Relaxed point defects in TaAlO4 (C2/m)

Each is one defect in a periodic cell, named by the atoms that it adds and removes. Nearby atoms may have rearranged, and its site needn't be the most stable one. Unless it was free, the lattice is the bulk crystal's, which may come from another functional.

O in place of one Ta atom (Al16O65Ta15, charge +1, atomic moments summing to 1.7 μB), loosely relaxed in r2SCAN:
96
Lattice="1.9684 7.557 -6.1492 1.9684 -7.557 -6.1492 -10.1626 0 -6.1621" pbc="T T T"
Al -4.407 -0.004 -16.516
O -6.173 -0.027 -16.336
O -4.031 -0.005 -14.575
Al -3.897 -1.959 -14.286
O -5.792 1.931 -14.273
Al -3.909 1.944 -14.282
O -5.792 -1.916 -14.228
O 0.184 0 -14.144
Ta -6.379 -3.797 -13.98
Ta -6.383 3.765 -13.972
O -7.017 0.061 -13.643
O -3.799 -1.911 -12.491
O 2.285 0.001 -12.467
O -3.776 1.906 -12.486
O -7.287 0.061 -12.402
O -6.509 -3.693 -12.169
O -6.526 3.701 -12.159
O -0.439 -1.859 -12.119
O -0.44 1.859 -12.122
Ta -3.916 -5.662 -10.656
Ta -3.924 -1.889 -10.679
Ta 2.23 0.001 -10.654
Ta -3.918 1.885 -10.681
Ta -3.912 5.654 -10.654
O -4.527 -0.002 -10.611
O -4.422 -3.765 -10.487
O -4.422 3.76 -10.486
O 1.661 -1.879 -10.435
O 1.663 1.882 -10.444
Al -6.374 -3.76 -10.345
Al -0.292 -1.868 -10.305
Al -0.291 1.871 -10.308
Al -6.373 3.754 -10.344
Al -6.357 -0.001 -10.195
O -2.131 -5.664 -10.052
O -6.001 -5.647 -10.13
O -8.193 -3.779 -10.063
O 0.058 -3.761 -10.092
O -6.029 -1.864 -10.144
O -2.135 -1.852 -10.072
O -8.177 -0.004 -10.091
O -6.03 1.859 -10.14
O -2.132 1.851 -10.069
O 0.057 3.763 -10.093
O -6.005 5.64 -10.116
O -2.13 5.663 -10.052
O 0.106 0.001 -10.002
O -8.194 3.807 -10.045
O -4.066 -5.66 -8.402
O 1.989 -3.786 -8.388
O -6.229 -3.749 -8.388
O -4.085 -1.865 -8.436
O -4.083 1.857 -8.432
O -6.23 3.734 -8.384
O 1.987 3.778 -8.391
O -4.061 5.652 -8.399
O -0.2 -5.663 -8.348
O -0.219 -1.889 -8.322
O -6.242 -0.005 -8.331
O 2.005 0.041 -8.331
O -0.222 1.892 -8.323
O -0.199 5.664 -8.348
Al 0.166 -3.779 -8.116
Al -5.887 -1.9 -8.107
Al 0.076 0.004 -8.083
Al -5.883 1.889 -8.108
Al 0.167 3.779 -8.117
O -1.797 -3.779 -7.981
O -7.827 -1.897 -7.984
O -1.825 0 -7.975
O -7.83 1.878 -7.985
O -1.796 3.78 -7.978
Ta -2.27 -5.672 -7.777
Ta -2.299 -1.896 -7.784
Ta -8.344 -0.014 -7.81
Ta -2.299 1.898 -7.786
Ta -2.265 5.673 -7.775
O 0.314 -3.788 -6.31
O -5.732 -1.894 -6.308
O 0.216 0 -6.296
O -5.734 1.885 -6.309
O 0.313 3.791 -6.308
O -2.446 -1.901 -5.984
O -8.431 -0.006 -6.015
O -2.443 1.902 -5.983
Ta 0.166 -3.789 -4.506
Ta 0.152 -0.001 -4.491
Ta 0.161 3.792 -4.505
O -0.331 -1.893 -4.312
O -6.395 -0.005 -4.305
O -0.328 1.896 -4.31
Al -2.28 -1.898 -4.172
Al -2.28 1.898 -4.172
O -1.911 0.001 -3.941
O 0.029 -0.003 -2.246
Al -1.801 0.001 -1.971

O in place of one Ta atom (Al16O65Ta15, charge -1, atomic moments summing to 1.7 μB), loosely relaxed in r2SCAN:
96
Lattice="1.9684 7.557 -6.1492 1.9684 -7.557 -6.1492 -10.1626 0 -6.1621" pbc="T T T"
Al -4.402 0 -16.51
O -6.167 0 -16.333
O -4.042 0 -14.56
Al -3.949 -1.962 -14.285
Al -3.948 1.963 -14.285
O -5.756 -1.977 -14.127
O 0.177 0 -14.134
O -5.756 1.977 -14.127
Ta -6.345 -3.715 -13.964
Ta -6.345 3.716 -13.964
O -7.029 0 -13.612
O -3.68 -1.943 -12.484
O -3.68 1.944 -12.484
O -7.313 -0.005 -12.357
O 2.266 0.001 -12.435
O -6.503 3.82 -12.15
O -6.502 -3.82 -12.15
O -0.451 -1.863 -12.12
O -0.451 1.863 -12.12
Ta -3.927 -5.659 -10.671
Ta -3.914 -1.89 -10.701
O -4.518 0 -10.672
Ta -3.914 1.889 -10.701
Ta -3.927 5.658 -10.671
Ta 2.237 0 -10.609
O -4.399 -3.762 -10.491
O -4.399 3.762 -10.491
Al -6.375 -3.764 -10.364
O 1.65 -1.881 -10.445
O 1.65 1.881 -10.445
Al -6.376 3.764 -10.364
Al -0.294 -1.869 -10.304
Al -6.378 0 -10.298
Al -0.294 1.869 -10.304
O -6.019 -1.857 -10.197
O -6.019 1.857 -10.197
O -5.982 -5.653 -10.126
O 0.04 -3.763 -10.082
O -8.194 -3.749 -10.088
O -2.13 -1.844 -10.053
O -8.199 0.001 -10.089
O -2.13 1.845 -10.054
O -8.194 3.749 -10.087
O 0.04 3.764 -10.082
O -5.982 5.653 -10.126
O -2.137 -5.663 -10.047
O 0.084 0 -10.005
O -2.137 5.664 -10.047
O -4.073 -5.66 -8.405
O 1.988 -3.753 -8.404
O -6.196 -3.711 -8.414
O -4.086 -1.84 -8.44
O -6.232 0 -8.392
O -4.086 1.84 -8.439
O -6.196 3.711 -8.414
O 1.988 3.753 -8.404
O -4.073 5.66 -8.404
O -0.205 -5.663 -8.336
O -0.228 -1.892 -8.315
O 1.956 0 -8.337
O -0.228 1.893 -8.315
O -0.205 5.664 -8.336
Al 0.181 -3.774 -8.105
Al -5.905 -1.881 -8.14
Al 0.099 0 -8.074
Al -5.905 1.881 -8.14
Al 0.181 3.774 -8.106
O -1.811 -3.778 -7.976
O -7.816 -1.874 -8.017
O -1.824 0 -7.969
O -7.816 1.874 -8.017
O -1.811 3.779 -7.976
Ta -2.287 -5.668 -7.78
Ta -2.307 -1.895 -7.79
Ta -8.331 0 -7.813
Ta -2.307 1.896 -7.791
Ta -2.287 5.669 -7.78
O 0.292 -3.783 -6.297
O -5.724 -1.866 -6.324
O 0.183 0.001 -6.281
O -5.724 1.866 -6.324
O 0.292 3.784 -6.297
O -2.456 -1.897 -5.983
O -8.405 0 -6.01
O -2.456 1.897 -5.983
Ta 0.17 -3.789 -4.483
Ta 0.137 0 -4.475
Ta 0.17 3.789 -4.483
O -0.353 -1.893 -4.304
O -6.374 0 -4.301
O -0.354 1.894 -4.304
Al -2.29 -1.902 -4.166
Al -2.29 1.903 -4.166
O -1.927 0 -3.929
O 0.02 0 -2.235
Al -1.799 0 -1.939

O in place of one Ta atom (Al16O65Ta15, charge -3), loosely relaxed in r2SCAN:
96
Lattice="1.9684 7.557 -6.1492 1.9684 -7.557 -6.1492 -10.1626 0 -6.1621" pbc="T T T"
O -6.154 0.023 -16.4
Al -4.372 0.014 -16.441
O -4.01 0.018 -14.642
Al -3.998 -1.753 -14.303
Al -3.97 1.791 -14.3
O -5.805 -1.959 -14.223
O -5.769 2.012 -14.177
O 0.151 -0.008 -14.134
Ta -6.335 -3.669 -13.972
Ta -6.331 3.727 -13.967
O -7.093 0.407 -13.328
O -3.716 -1.889 -12.498
O -3.699 1.898 -12.49
O 2.188 -0.009 -12.367
O -6.8 -0.429 -12.252
O -6.478 -3.772 -12.149
O -0.486 -1.893 -12.131
O -0.472 1.873 -12.123
O -6.495 3.826 -12.15
Ta -3.923 -5.65 -10.692
Ta -3.932 -1.87 -10.711
Ta -3.929 1.879 -10.706
Ta -3.93 5.662 -10.69
O -4.499 0.006 -10.61
O -4.382 -3.743 -10.495
O 1.621 -1.906 -10.455
Ta 2.237 -0.012 -10.497
O -4.394 3.753 -10.499
Al -6.361 -3.765 -10.353
Al -6.447 -0.008 -10.45
O 1.632 1.882 -10.42
Al -6.369 3.784 -10.354
Al -0.313 -1.868 -10.315
Al -0.305 1.848 -10.306
O -5.955 -5.641 -10.175
O -6.011 -1.86 -10.163
O -6.028 1.86 -10.223
O -5.96 5.664 -10.173
O 0.021 -3.778 -10.083
O -8.197 -3.742 -10.112
O -2.145 -1.854 -10.055
O -8.243 0.034 -10.054
O -8.203 3.739 -10.118
O 0.029 3.761 -10.082
O -2.13 -5.652 -10.047
O 0.021 -0.012 -10.028
O -2.139 1.848 -10.049
O -2.133 5.64 -10.049
O -4.064 -5.609 -8.416
O 1.981 -3.775 -8.412
O -6.206 -3.712 -8.425
O -4.08 -1.828 -8.424
O -6.253 0.015 -8.395
O -4.088 1.843 -8.434
O -6.219 3.725 -8.437
O 1.986 3.776 -8.409
O -4.076 5.621 -8.417
O -0.211 -5.674 -8.324
O -0.24 -1.909 -8.32
O 1.932 -0.128 -8.346
O -0.224 1.886 -8.317
O -0.211 5.659 -8.326
Al -5.914 -1.867 -8.17
Al -5.924 1.888 -8.168
Al 0.179 -3.781 -8.106
Al 0.158 -0.014 -8.074
Al 0.18 3.767 -8.106
O -1.809 -3.782 -7.97
O -7.826 -1.86 -8.024
O -7.834 1.892 -8.011
O -1.806 3.767 -7.974
O -1.807 -0.005 -7.949
Ta -2.303 -5.671 -7.787
Ta -2.301 -1.895 -7.793
Ta -8.322 0.019 -7.792
Ta -2.303 1.883 -7.797
Ta -2.311 5.658 -7.794
O 0.281 -3.793 -6.294
O -5.721 -1.907 -6.347
O 0.23 -0.005 -6.263
O -5.714 1.926 -6.348
O 0.283 3.765 -6.298
O -2.45 -1.898 -5.979
O -8.357 0.008 -5.991
O -2.457 1.883 -5.984
Ta 0.166 -3.799 -4.474
Ta 0.122 -0.005 -4.46
Ta 0.16 3.782 -4.478
O -6.261 0.007 -4.393
O -0.361 -1.9 -4.3
O -0.374 1.886 -4.301
Al -2.293 -1.903 -4.156
Al -2.294 1.888 -4.159
O -1.942 -0.009 -3.918
O 0.002 -0.005 -2.188
Al -1.813 -0.009 -1.87

O in place of one Ta atom (Al16O65Ta15, charge -5), loosely relaxed in r2SCAN:
96
Lattice="1.9684 7.557 -6.1492 1.9684 -7.557 -6.1492 -10.1626 0 -6.1621" pbc="T T T"
O -6.15 0.081 -16.468
Al -4.369 0.034 -16.425
O -4.017 0.017 -14.601
O -5.912 -1.765 -14.448
Al -3.959 -1.751 -14.308
Al -4.019 1.793 -14.266
O 0.125 0.01 -14.18
O -5.855 1.939 -14.096
Ta -6.371 3.677 -13.963
Ta -6.419 -3.63 -13.89
O -6.615 -1.827 -13.126
O -3.804 -1.964 -12.535
O -3.722 2.028 -12.496
O 2.133 0.002 -12.395
O -0.561 -1.867 -12.156
O -0.571 1.885 -12.155
O -6.543 -4.097 -12.11
O -6.557 3.822 -12.143
O -5.141 0.041 -11.251
Ta -3.993 -1.626 -10.764
Ta -3.967 -5.582 -10.671
Ta -3.98 1.674 -10.746
Ta -3.959 5.616 -10.684
O -2.96 0.014 -10.57
O -4.436 -3.71 -10.496
O 1.573 -1.897 -10.501
O 1.553 1.92 -10.526
O -4.459 3.752 -10.475
Ta 2.209 0.02 -10.439
Al -6.362 -3.783 -10.345
Al -0.421 -1.848 -10.348
Al -0.424 1.868 -10.349
Al -6.382 3.788 -10.342
O -8.265 0.011 -10.201
Al -6.515 0.018 -10.202
O -5.986 -5.652 -10.095
O -2.157 -5.62 -10.069
O -8.222 -3.758 -10.091
O 0.027 -3.783 -10.107
O -6.081 -1.859 -10.119
O -0.148 0.009 -10.132
O -6.092 1.903 -10.082
O -8.226 3.792 -10.086
O 0.024 3.806 -10.112
O -2.154 5.64 -10.075
O -6.012 5.674 -10.136
O -2.198 -2.194 -10.009
O -2.194 2.219 -9.992
O 1.871 0.035 -8.574
O -4.144 -1.728 -8.458
O -0.224 -5.672 -8.367
O -4.087 -5.594 -8.417
O 1.964 -3.812 -8.424
O -6.266 -3.74 -8.398
O -0.249 -1.892 -8.368
O -6.311 0.017 -8.361
O -4.152 1.786 -8.438
O -0.253 1.911 -8.365
O -6.325 3.816 -8.351
O 1.959 3.774 -8.43
O -4.082 5.617 -8.426
O -0.223 5.689 -8.366
Al -5.958 -1.911 -8.15
Al 0.162 0.012 -8.202
Al 0.148 -3.769 -8.132
Al -5.978 1.954 -8.133
Al 0.153 3.779 -8.133
O -7.88 -1.861 -8.022
O -1.83 0.012 -7.989
O -7.908 1.888 -8.036
O -1.79 -3.787 -7.907
Ta -2.333 -1.878 -7.897
Ta -2.336 1.901 -7.885
O -1.787 3.808 -7.902
Ta -2.324 -5.656 -7.804
Ta -8.388 0.022 -7.781
Ta -2.31 5.677 -7.805
O 0.221 0.01 -6.357
O 0.316 -3.755 -6.32
O -5.762 -1.929 -6.349
O -5.769 1.944 -6.34
O 0.318 3.78 -6.317
O -2.479 -1.892 -6.052
O -8.382 0.012 -5.995
O -2.478 1.913 -6.042
Ta 0.068 0.011 -4.561
Ta 0.139 -3.802 -4.501
Ta 0.143 3.82 -4.498
O -0.378 -1.882 -4.356
O -6.311 0.008 -4.397
O -0.377 1.899 -4.359
Al -2.321 -1.895 -4.225
Al -2.322 1.914 -4.216
O -1.966 0.008 -4.005
O -0.026 0.007 -2.246
Al -1.835 0.011 -1.862

O in place of one Ta atom (Al16O65Ta15, charge +2, atomic moments summing to 2.5 μB), loosely relaxed in r2SCAN:
96
Lattice="1.9684 7.557 -6.1492 1.9684 -7.557 -6.1492 -10.1626 0 -6.1621" pbc="T T T"
Al -4.416 0 -16.507
O -6.189 -0.002 -16.263
O -4.003 0 -14.571
Al -3.869 -1.957 -14.298
Al -3.869 1.956 -14.298
O 0.204 0 -14.15
O -5.768 -1.868 -14.085
O -5.77 1.87 -14.091
Ta -6.378 -3.805 -13.978
Ta -6.379 3.805 -13.977
O -7.075 0.003 -13.678
O -3.828 -1.916 -12.502
O -7.311 0.011 -12.452
O 2.324 0 -12.49
O -3.83 1.916 -12.503
O -6.516 -3.708 -12.165
O -6.517 3.706 -12.165
O -0.422 -1.858 -12.126
O -0.423 1.858 -12.127
Ta -3.908 -5.664 -10.654
Ta -3.93 -1.891 -10.679
Ta 2.231 -0.001 -10.691
Ta -3.93 1.89 -10.68
Ta -3.908 5.662 -10.654
O -4.534 0 -10.609
O -4.428 -3.767 -10.487
O -4.429 3.766 -10.487
O 1.67 -1.869 -10.434
O 1.668 1.869 -10.435
Al -6.375 -3.766 -10.341
Al -0.296 -1.869 -10.316
Al -0.296 1.87 -10.317
Al -6.376 3.765 -10.341
Al -6.348 -0.001 -10.161
O -2.123 -5.665 -10.06
O -6.007 -5.646 -10.105
O 0.069 -3.757 -10.098
O -6.037 -1.864 -10.14
O -2.141 -1.857 -10.089
O -8.165 -0.002 -10.113
O -6.038 1.863 -10.141
O -2.142 1.857 -10.09
O 0.068 3.758 -10.098
O -6.008 5.645 -10.105
O -2.123 5.665 -10.06
O -8.195 -3.84 -10.037
O 0.11 0 -10.013
O -8.195 3.84 -10.038
O -0.186 -5.661 -8.359
O -4.047 -5.648 -8.4
O 1.994 -3.763 -8.382
O -6.237 -3.743 -8.376
O -4.091 -1.87 -8.444
O -4.092 1.869 -8.445
O -6.237 3.743 -8.377
O 1.994 3.763 -8.382
O -4.047 5.646 -8.399
O -0.186 5.661 -8.359
O -0.226 -1.884 -8.331
O -6.247 0 -8.311
O 1.977 0.007 -8.336
O -0.227 1.885 -8.331
Al 0.166 -3.776 -8.122
Al -5.883 -1.898 -8.098
Al 0.015 0.001 -8.095
Al -5.884 1.897 -8.098
Al 0.165 3.777 -8.122
O -1.786 -3.779 -7.988
O -7.841 -1.884 -7.985
O -1.854 0.001 -7.989
O -7.841 1.884 -7.985
O -1.787 3.78 -7.988
Ta -2.249 -5.675 -7.781
Ta -2.309 -1.903 -7.79
Ta -8.355 0.001 -7.799
Ta -2.309 1.905 -7.79
Ta -2.248 5.675 -7.781
O 0.319 -3.795 -6.312
O -5.736 -1.89 -6.307
O 0.218 -0.001 -6.314
O -5.736 1.888 -6.307
O 0.318 3.797 -6.312
O -2.439 -1.908 -5.991
O -8.47 -0.001 -6.006
O -2.44 1.908 -5.991
Ta 0.164 -3.795 -4.512
Ta 0.157 0 -4.502
Ta 0.164 3.794 -4.513
O -0.314 -1.899 -4.316
O -6.404 -0.001 -4.306
O -0.313 1.899 -4.317
Al -2.274 -1.9 -4.181
Al -2.273 1.9 -4.181
O -1.899 0 -3.958
O 0.037 0 -2.266
Al -1.791 0 -1.993

O in place of one Ta atom (Al16O65Ta15, charge -2, atomic moments summing to 0.9 μB), loosely relaxed in r2SCAN:
96
Lattice="1.9684 7.557 -6.1492 1.9684 -7.557 -6.1492 -10.1626 0 -6.1621" pbc="T T T"
O -6.18 0.013 -16.377
Al -4.387 0.009 -16.435
O -4.033 0.009 -14.633
Al -3.987 -1.76 -14.3
Al -3.974 1.778 -14.299
O -5.806 -1.945 -14.161
O -5.783 1.982 -14.154
O 0.173 -0.005 -14.145
Ta -6.336 -3.679 -13.966
Ta -6.326 3.713 -13.968
O -7.457 0.431 -13.28
O -3.706 -1.891 -12.493
O -3.693 1.904 -12.49
O -7.092 -0.459 -12.416
O 2.249 -0.001 -12.437
O -6.488 3.806 -12.15
O -6.482 -3.782 -12.149
O -0.453 -1.87 -12.129
O -0.448 1.855 -12.123
Ta -3.92 -5.657 -10.681
Ta -3.918 -1.88 -10.708
Ta -3.917 1.889 -10.707
Ta -3.922 5.666 -10.679
O -4.518 0.006 -10.64
Ta 2.231 -0.003 -10.617
O -4.386 -3.744 -10.495
O -4.392 3.754 -10.497
Al -6.358 -3.774 -10.355
O 1.646 -1.88 -10.437
O 1.652 1.871 -10.421
Al -6.363 3.789 -10.357
Al -0.301 -1.873 -10.314
Al -6.373 0 -10.274
Al -0.296 1.859 -10.306
O -5.958 -5.647 -10.163
O -6.013 -1.85 -10.182
O -6.018 1.858 -10.203
O -5.963 5.662 -10.164
O -8.19 -3.752 -10.103
O 0.035 -3.764 -10.087
O -2.134 -1.85 -10.056
O -8.19 0.024 -10.128
O -2.131 1.846 -10.051
O -8.194 3.76 -10.105
O 0.042 3.756 -10.084
O -2.125 -5.648 -10.046
O 0.069 -0.01 -10.005
O -2.125 5.642 -10.046
O -4.056 -5.618 -8.414
O 1.988 -3.763 -8.417
O -6.21 -3.721 -8.427
O -4.084 -1.842 -8.432
O -6.23 0.011 -8.376
O -4.087 1.856 -8.434
O -6.223 3.741 -8.43
O 1.995 3.759 -8.414
O -4.06 5.623 -8.415
O -0.198 -5.67 -8.343
O -0.24 -1.902 -8.317
O -0.22 1.883 -8.315
O -0.194 5.662 -8.342
O 1.943 -0.153 -8.219
Al 0.187 -3.783 -8.105
Al -5.908 -1.899 -8.142
Al 0.089 -0.014 -8.077
Al -5.915 1.919 -8.142
Al 0.192 3.774 -8.104
O -1.8 -3.784 -7.971
O -7.815 -1.854 -8.021
O -1.826 -0.004 -7.961
O -7.819 1.877 -8.014
O -1.792 3.772 -7.973
Ta -2.291 -5.675 -7.788
Ta -2.306 -1.905 -7.793
Ta -8.319 0.013 -7.783
Ta -2.305 1.896 -7.796
Ta -2.293 5.665 -7.794
O 0.292 -3.801 -6.293
O -5.715 -1.912 -6.333
O 0.195 0.004 -6.271
O -5.714 1.929 -6.334
O 0.297 3.786 -6.293
O -2.448 -1.905 -5.984
O -8.384 0.007 -5.988
O -2.452 1.895 -5.988
Ta 0.175 -3.794 -4.476
Ta 0.14 -0.001 -4.463
Ta 0.17 3.788 -4.476
O -6.275 0.005 -4.388
O -0.346 -1.897 -4.312
O -0.354 1.892 -4.312
Al -2.285 -1.91 -4.165
Al -2.288 1.902 -4.168
O -1.926 -0.004 -3.931
O 0.03 0 -2.232
Al -1.799 -0.003 -1.942

O in place of one Ta atom (Al16O65Ta15, charge -4, atomic moments summing to 0.8 μB), loosely relaxed in r2SCAN:
96
Lattice="1.9684 7.557 -6.1492 1.9684 -7.557 -6.1492 -10.1626 0 -6.1621" pbc="T T T"
O -6.119 -0.019 -16.461
Al -4.361 -0.011 -16.457
O -3.999 -0.012 -14.653
Al -4 -1.774 -14.297
Al -3.987 1.752 -14.303
O 0.132 -0.016 -14.171
O -5.793 1.938 -14.203
O -5.822 -1.944 -14.126
Ta -6.342 -3.683 -13.972
Ta -6.342 3.652 -13.967
O -3.713 -1.868 -12.49
O -3.72 1.868 -12.489
O 2.135 -0.019 -12.391
O -6.498 -3.814 -12.152
O -0.521 -1.944 -12.167
O -7.69 1.194 -12.222
O -0.514 1.907 -12.164
O -6.687 0.291 -12.119
O -6.453 3.772 -12.141
Ta -3.916 -5.667 -10.688
Ta -3.934 -1.89 -10.702
Ta -3.931 1.876 -10.698
Ta -3.913 5.648 -10.687
O -4.394 -3.764 -10.514
O 1.598 -1.932 -10.524
O -4.465 -0.005 -10.541
O 1.605 1.893 -10.503
O -4.38 3.75 -10.492
Al -6.369 -3.798 -10.357
Al -0.319 -1.861 -10.363
Ta 2.248 -0.018 -10.447
Al -0.316 1.821 -10.358
Al -6.401 0.006 -10.316
Al -6.361 3.778 -10.347
O -5.95 -5.667 -10.18
O -6.008 -1.88 -10.178
O -5.956 5.645 -10.171
O -2.115 -5.662 -10.073
O -8.197 -3.774 -10.113
O 0.041 -3.808 -10.11
O -2.153 -1.919 -10.068
O -0.118 -0.018 -10.15
O -5.987 1.889 -10.093
O -2.15 1.884 -10.065
O -8.189 3.781 -10.104
O 0.035 3.765 -10.103
O -2.115 5.637 -10.071
O -8.218 -0.132 -10.016
O 1.879 -0.059 -8.593
O -4.062 -5.619 -8.436
O -6.214 -3.757 -8.428
O 1.987 -3.776 -8.432
O -4.081 -1.882 -8.426
O -0.238 -1.918 -8.378
O -6.229 -0.017 -8.381
O -4.069 1.858 -8.403
O -0.225 1.868 -8.362
O -6.224 3.762 -8.399
O 1.989 3.755 -8.43
O -4.063 5.599 -8.435
O -0.201 -5.685 -8.349
O -0.202 5.652 -8.349
Al -5.918 -1.922 -8.153
Al 0.192 -0.029 -8.173
Al -5.913 1.907 -8.152
Al 0.185 -3.784 -8.137
Al 0.189 3.747 -8.135
O -1.792 -3.793 -7.995
O -7.815 -1.908 -7.99
O -1.833 -0.021 -7.999
O -7.822 1.867 -8.03
O -1.784 3.756 -7.993
Ta -2.291 -5.682 -7.813
Ta -2.288 -1.907 -7.812
Ta -8.322 -0.02 -7.804
Ta -2.278 1.87 -7.806
Ta -2.291 5.647 -7.815
O 0.297 -3.763 -6.322
O -5.701 -1.937 -6.342
O 0.196 -0.089 -6.332
O -5.715 1.915 -6.344
O 0.305 3.734 -6.325
O -2.432 -1.91 -5.999
O -8.301 -0.01 -6.002
O -2.417 1.864 -5.994
Ta 0.163 -3.812 -4.5
Ta 0.175 -0.012 -4.523
Ta 0.172 3.784 -4.506
O -6.243 -0.01 -4.391
O -0.344 -1.903 -4.312
O -0.323 1.867 -4.323
Al -2.263 -1.897 -4.171
Al -2.261 1.864 -4.169
O -1.903 -0.014 -3.95
O 0.016 -0.008 -2.188
Al -1.79 -0.018 -1.85

Al in place of one O atom (Al17O63Ta16, charge +1), loosely relaxed in r2SCAN:
96
Lattice="1.9684 7.557 -6.1492 1.9684 -7.557 -6.1492 -10.1626 0 -6.1621" pbc="T T T"
Al -4.427 -0.002 -16.557
O -6.199 -0.002 -16.15
Al -3.975 2.062 -14.366
Al -3.961 -2.07 -14.349
O -5.825 -1.886 -14.108
O 0.36 -0.004 -14.131
O -5.837 1.891 -14.114
Ta -6.444 -3.79 -13.988
Ta -6.446 3.795 -13.988
Ta -6.39 0 -13.948
Al -2.79 0.012 -13.203
O -3.644 -1.577 -12.516
O -3.648 1.581 -12.511
O 2.366 0.001 -12.433
O -6.616 -3.763 -12.185
O -6.611 3.77 -12.184
O -0.421 -1.929 -12.12
O -6.513 0.004 -12.145
O -0.416 1.93 -12.119
Ta -3.946 -5.664 -10.676
O -4.465 -3.736 -10.673
O -4.47 3.74 -10.663
Ta -3.946 5.668 -10.676
Ta -3.948 -1.882 -10.625
Ta 2.152 -0.002 -10.642
Ta -3.949 1.885 -10.623
O -4.456 0.001 -10.457
Al -6.446 -3.735 -10.399
O 1.637 -1.882 -10.45
O 1.639 1.879 -10.445
Al -6.443 3.741 -10.397
Al -0.313 -1.897 -10.317
Al -6.419 0.002 -10.343
Al -0.313 1.894 -10.316
O -6.059 -5.657 -10.129
O -2.175 -5.739 -10.06
O -8.245 -3.777 -10.068
O 0.023 -3.783 -10.112
O -6.042 -1.881 -10.133
O -2.157 -1.881 -10.097
O -8.225 0.002 -10.08
O 0.055 -0.001 -10.097
O -6.043 1.885 -10.13
O -2.157 1.882 -10.097
O -8.242 3.783 -10.065
O 0.023 3.78 -10.111
O -6.055 5.662 -10.119
O -2.174 5.735 -10.063
O -4.145 -5.408 -8.496
O -4.098 -1.902 -8.471
O -4.095 1.9 -8.468
O -4.136 5.408 -8.492
O -0.225 -5.663 -8.358
O 1.939 -3.775 -8.405
O -6.302 -3.721 -8.381
O -0.245 -1.902 -8.356
O -6.287 0.002 -8.38
O 1.985 -0.005 -8.374
O -0.244 1.898 -8.355
O -6.297 3.72 -8.371
O 1.938 3.776 -8.404
O -0.224 5.66 -8.357
Al 0.097 -3.813 -8.134
Al -5.921 -1.867 -8.14
Al 0.129 -0.002 -8.134
Al -5.919 1.868 -8.138
Al 0.101 3.809 -8.133
O -1.852 -3.806 -7.999
O -7.882 -1.889 -7.998
O -1.823 -0.002 -7.992
O -7.885 1.892 -7.992
O -1.846 3.802 -7.996
Ta -2.355 -5.779 -7.771
Ta -2.297 -1.921 -7.786
Ta -8.37 0 -7.834
Ta -2.296 1.915 -7.784
Ta -2.347 5.767 -7.773
O 0.275 -3.783 -6.327
O -5.756 -1.85 -6.337
O 0.295 0 -6.336
O -5.754 1.847 -6.337
O 0.278 3.779 -6.326
O -2.474 -1.901 -5.99
O -8.521 -0.006 -6.029
O -2.473 1.896 -5.989
Ta 0.118 -3.778 -4.531
Ta 0.139 -0.001 -4.536
Ta 0.119 3.776 -4.53
O -0.354 -1.889 -4.336
O -6.44 0.001 -4.297
O -0.352 1.888 -4.334
Al -2.312 -1.872 -4.171
Al -2.313 1.869 -4.169
O -1.912 -0.001 -3.978
O 0.016 -0.002 -2.272
Al -1.764 0 -1.959

Al in place of one O atom (Al17O63Ta16, charge +3), loosely relaxed in r2SCAN:
96
Lattice="1.9684 7.557 -6.1492 1.9684 -7.557 -6.1492 -10.1626 0 -6.1621" pbc="T T T"
Al -4.501 -0.001 -16.549
O -6.254 -0.001 -16.211
Al -2.163 0 -14.818
O -4.035 0 -14.541
Al -3.977 -1.998 -14.289
Al -3.977 1.997 -14.287
O -5.848 -1.862 -14.184
O -0.386 -0.002 -14.187
O -5.848 1.861 -14.184
Ta -6.385 -3.786 -13.99
Ta -6.44 -0.001 -13.976
Ta -6.385 3.785 -13.991
O -3.772 -1.933 -12.501
O 2.156 -0.001 -12.497
O -3.773 1.933 -12.5
O -6.504 -3.789 -12.187
O -6.552 -0.001 -12.186
O -6.504 3.787 -12.187
O -0.411 -1.949 -12.117
O -0.411 1.947 -12.117
Ta -3.918 -5.633 -10.757
Ta -3.918 5.631 -10.757
Ta -3.92 -1.883 -10.693
Ta 2.091 -0.002 -10.678
Ta -3.921 1.881 -10.691
O -4.42 -3.796 -10.494
O 1.635 -1.898 -10.456
O -4.426 -0.001 -10.547
O 1.635 1.895 -10.456
O -4.42 3.794 -10.493
Al -6.391 -3.752 -10.391
Al -6.387 -0.001 -10.389
Al -6.391 3.748 -10.391
Al -0.316 -1.901 -10.302
Al -0.316 1.898 -10.302
O -5.961 -5.736 -10.152
O -6.008 -1.892 -10.165
O -6.008 1.89 -10.164
O -5.961 5.734 -10.151
O -2.167 -5.659 -10.068
O -8.205 -3.796 -10.099
O 0.039 -3.805 -10.062
O -2.136 -1.872 -10.082
O -8.202 -0.001 -10.098
O 0.06 -0.001 -10.114
O -2.136 1.869 -10.082
O -8.205 3.794 -10.099
O 0.04 3.803 -10.062
O -2.167 5.658 -10.068
O -4.099 -5.75 -8.383
O -6.256 -3.764 -8.415
O 1.989 -3.789 -8.401
O -4.086 -1.884 -8.444
O -0.207 -1.877 -8.353
O -6.261 -0.001 -8.435
O 1.967 -0.001 -8.385
O -4.086 1.882 -8.444
O -0.207 1.875 -8.353
O -6.257 3.763 -8.414
O 1.988 3.787 -8.401
O -4.098 5.749 -8.383
O -0.272 -5.753 -8.304
O -0.271 5.751 -8.304
Al -5.898 -1.87 -8.206
Al -5.898 1.868 -8.205
Al 0.188 -3.717 -8.131
Al 0.15 -0.001 -8.124
Al 0.187 3.715 -8.131
O -1.811 -3.738 -8.03
O -7.84 -1.9 -8.036
O -1.789 -0.001 -8.006
O -7.839 1.898 -8.035
O -1.811 3.736 -8.03
Ta -2.312 -1.857 -7.808
Ta -8.292 -0.001 -7.841
Ta -2.312 1.856 -7.808
Ta -2.203 -5.572 -7.75
Ta -2.202 5.57 -7.749
O -5.756 -1.764 -6.385
O -5.754 1.76 -6.384
O 0.273 -3.787 -6.334
O 0.299 -0.001 -6.326
O 0.273 3.786 -6.334
O -2.465 -1.882 -6.006
O -8.373 -0.002 -6.019
O -2.465 1.88 -6.006
Ta 0.157 -3.769 -4.525
Ta 0.171 -0.001 -4.531
Ta 0.156 3.767 -4.525
O -0.358 -1.883 -4.322
O -0.358 1.881 -4.322
Al -2.305 -1.878 -4.208
Al -2.305 1.875 -4.208
O -1.937 -0.001 -3.921
O 0.072 -0.001 -2.24
Al -1.68 -0.001 -1.994
